Relaxed structures: P4/nmm CaHCl(001) on I41/amd TiO2(112)

2 cells of CaHCl(001) on 1 of TiO2(112), with [1-10] along [1-10]; the film is strained by +1.4% and −0.6% in the plane and −0.4% along its normal. The learned potential PET-MAD placed the film on the substrate, for up to three pairs of terminations. DFT then relaxed up to 6 Å on each side of the interface, with the rest of the substrate held and the rest of the film rigid, and the same atoms of each slab alone.

The interface (12 Ca, 12 Cl, 12 H, 32 O and 16 Ti atoms), relaxed in r2SCAN+rVV10:
84
Lattice="5.3533 0 0 0 5.4594 0 0 0 51.2" pbc="T T F"
O 5.276 2.22 6.71
O 4.09 4.95 6.711
Ti 4.228 1.005 7.697
Ti 5.136 3.733 7.696
O 0.067 0.151 8.69
O 3.947 2.88 8.691
O 2.679 0.786 8.952
O 1.334 3.515 8.953
Ti 2.595 2.453 9.979
Ti 1.419 5.182 9.976
O 1.326 1.464 10.944
O 2.688 4.193 10.946
O 3.99 2.121 11.329
O 0.023 4.851 11.328
Ti 0 1.102 12.29
Ti 4.015 3.832 12.29
O 4.015 0.102 13.263
O 0 2.831 13.263
O 1.338 0.79 13.651
O 2.677 3.52 13.651
Ti 1.338 2.519 14.623
Ti 2.677 5.249 14.623
O 2.677 1.519 15.596
O 1.338 4.249 15.596
O 0 2.208 15.983
O 4.015 4.937 15.983
Ti 4.015 1.207 16.956
Ti 0 3.937 16.956
O 0 0.207 17.929
O 4.015 2.937 17.929
O 2.677 0.895 18.316
O 1.338 3.625 18.316
Ti 2.677 2.625 19.289
Ti 1.338 5.354 19.289
O 1.315 1.619 20.248
O 2.7 4.349 20.248
O 4.002 2.28 20.649
O 0.013 5.01 20.649
Ti 5.31 1.298 21.613
Ti 4.058 4.028 21.613
O 4.059 0.236 22.646
O 5.309 2.966 22.646
O 1.342 0.96 22.894
O 2.673 3.69 22.893
Ti 2.55 0.089 23.898
Ti 1.465 2.818 23.898
O 2.797 1.682 24.768
O 1.217 4.412 24.767
Cl 0.414 1.86 26.115
Cl 3.603 4.59 26.115
Ca 3.289 1.857 27.148
Ca 0.727 4.587 27.148
H 2.006 0.497 28.445
H 2.01 3.227 28.446
H 4.69 0.506 28.487
H 4.679 3.236 28.487
Ca 0.654 1.865 29.784
Ca 3.362 4.595 29.784
Cl 3.346 1.863 30.832
Cl 0.669 4.592 30.832
Cl 0.669 1.863 32.868
Cl 3.346 4.592 32.868
Ca 3.346 1.863 33.924
Ca 0.669 4.592 33.924
H 2.008 0.498 35.241
H 4.684 0.498 35.241
H 2.008 3.227 35.241
H 4.684 3.227 35.241
Ca 0.669 1.863 36.558
Ca 3.346 4.592 36.558
Cl 3.346 1.863 37.614
Cl 0.669 4.592 37.614
Cl 0.669 1.863 39.65
Cl 3.346 4.592 39.65
Ca 3.342 1.865 40.702
Ca 0.666 4.594 40.702
H 2.003 0.501 42.008
H 4.682 0.501 42.009
H 2.006 3.231 42.009
H 4.68 3.231 42.008
Ca 0.669 1.87 43.313
Ca 3.345 4.6 43.313
Cl 3.346 1.873 44.456
Cl 0.67 4.603 44.456

The strained slab of P4/nmm CaHCl(001) alone (12 Ca, 12 Cl and 12 H atoms), relaxed in r2SCAN+rVV10:
36
Lattice="5.3533 0 0 0 5.4594 0 0 0 32" pbc="T T F"
Cl 0.668 1.838 6.783
Cl 3.347 4.568 6.783
Ca 3.346 1.838 7.929
Ca 0.668 4.568 7.929
H 2.006 0.469 9.232
H 4.683 0.469 9.232
H 2.006 3.199 9.232
H 4.683 3.2 9.232
Ca 0.672 1.835 10.539
Ca 3.345 4.564 10.539
Cl 3.348 1.831 11.594
Cl 0.671 4.561 11.594
Cl 0.671 1.831 13.63
Cl 3.348 4.561 13.63
Ca 3.348 1.831 14.685
Ca 0.671 4.561 14.685
H 2.009 0.466 16.002
H 4.686 0.466 16.002
H 2.009 3.196 16.002
H 4.686 3.196 16.002
Ca 0.671 1.831 17.32
Ca 3.348 4.561 17.32
Cl 3.348 1.831 18.375
Cl 0.671 4.561 18.375
Cl 0.671 1.831 20.411
Cl 3.348 4.561 20.411
Ca 3.344 1.833 21.463
Ca 0.667 4.563 21.463
H 2.005 0.47 22.77
H 4.684 0.47 22.77
H 2.007 3.199 22.77
H 4.681 3.199 22.77
Ca 0.67 1.839 24.074
Ca 3.347 4.569 24.074
Cl 3.348 1.842 25.217
Cl 0.671 4.572 25.217
